Relaxed structures: In0.5Ga0.5As0.5625Sb0.4375/In0.5Ga0.5Sb on GaSb(001)

Each layer is strained to the substrate's lattice, and an alloy is one quasirandom cell.

A superlattice of the two layers (As13Ga22In26Sb35), relaxed in r2SCAN:
96
Lattice="8.6394 0 0 0 8.6394 0 0 0 37.5835" pbc="T T T"
Ga 4.324 8.586 0.743
In 8.541 4.32 0.756
In 4.397 4.351 0.77
In 0.006 8.61 0.801
As 6.351 0.003 2.158
As 2.294 8.549 2.202
As 6.466 4.288 2.352
Sb 2.152 4.409 2.392
In 6.433 6.532 3.724
In 2.274 2.003 3.833
In 6.357 2.078 3.797
Ga 2.218 6.647 3.761
Sb 0.095 6.658 5.286
Sb 8.627 2.012 5.407
Sb 4.231 6.506 5.417
As 4.322 2.089 5.475
Ga 4.272 4.203 6.768
In 0.042 4.372 6.848
Ga 4.304 0.065 6.926
Ga 0.017 8.612 7.03
As 6.447 8.58 8.243
As 2.193 0.031 8.341
Sb 6.347 4.396 8.35
Sb 2.289 4.284 8.466
Ga 6.329 6.644 9.736
In 6.455 2.021 9.849
Ga 2.3 6.627 9.752
Ga 2.194 2.009 9.862
Sb 8.626 6.523 11.085
As 0.107 2.075 11.198
As 4.322 6.664 11.197
As 4.218 1.99 11.293
In 4.341 4.349 12.525
In 8.61 4.231 12.671
Ga 4.283 8.622 12.745
In 0.042 0.041 12.841
As 6.347 0.033 14.121
As 6.422 4.27 14.107
Sb 2.216 4.394 14.296
As 2.296 8.577 14.271
In 6.442 6.467 15.557
In 6.33 2.158 15.689
Ga 2.222 6.592 15.725
In 2.31 2.068 15.848
Sb 0.058 6.47 17.197
Sb 8.59 2.21 17.315
Sb 4.289 6.493 17.324
As 4.377 2.146 17.462
Ga 4.366 0.061 18.814
Ga 4.323 4.257 18.786
Ga 8.637 4.373 18.783
In 8.6 8.619 18.948
Sb 2.16 4.307 20.283
Sb 6.477 4.399 20.329
Sb 2.301 0.025 20.42
Sb 6.339 8.569 20.534
Ga 6.408 6.417 22.023
In 2.205 2.213 22.1
In 6.45 2.228 22.082
In 2.22 6.439 22.056
Sb 8.526 6.472 23.569
Sb 4.427 6.376 23.742
Sb 0.003 2.154 23.756
Sb 4.333 2.28 23.872
Ga 4.368 4.372 25.423
In 8.604 4.375 25.39
In 4.359 8.608 25.409
In 8.585 8.571 25.395
Sb 2.258 4.432 26.961
Sb 6.392 4.33 27.082
Sb 2.148 8.531 27.081
Sb 6.477 0.003 27.202
In 2.191 2.204 28.626
Ga 2.196 6.436 28.642
Ga 6.449 6.446 28.648
Ga 6.443 2.205 28.651
Sb 0.001 6.366 30.106
Sb 8.542 2.294 30.205
Sb 4.325 6.468 30.209
Sb 4.412 2.163 30.312
In 8.617 8.618 31.721
Ga 4.356 4.353 31.788
Ga 8.587 4.367 31.811
Ga 4.358 8.599 31.768
Sb 2.165 4.327 33.247
Sb 2.247 8.635 33.3
Sb 6.455 4.42 33.393
Sb 6.407 8.542 33.391
In 6.431 2.145 35.016
In 2.206 2.175 34.997
In 2.174 6.465 35.015
Ga 6.443 6.501 35.016
Sb 8.531 6.48 36.593
Sb 0.007 2.137 36.664
Sb 4.406 6.543 36.666
Sb 4.309 2.075 36.793
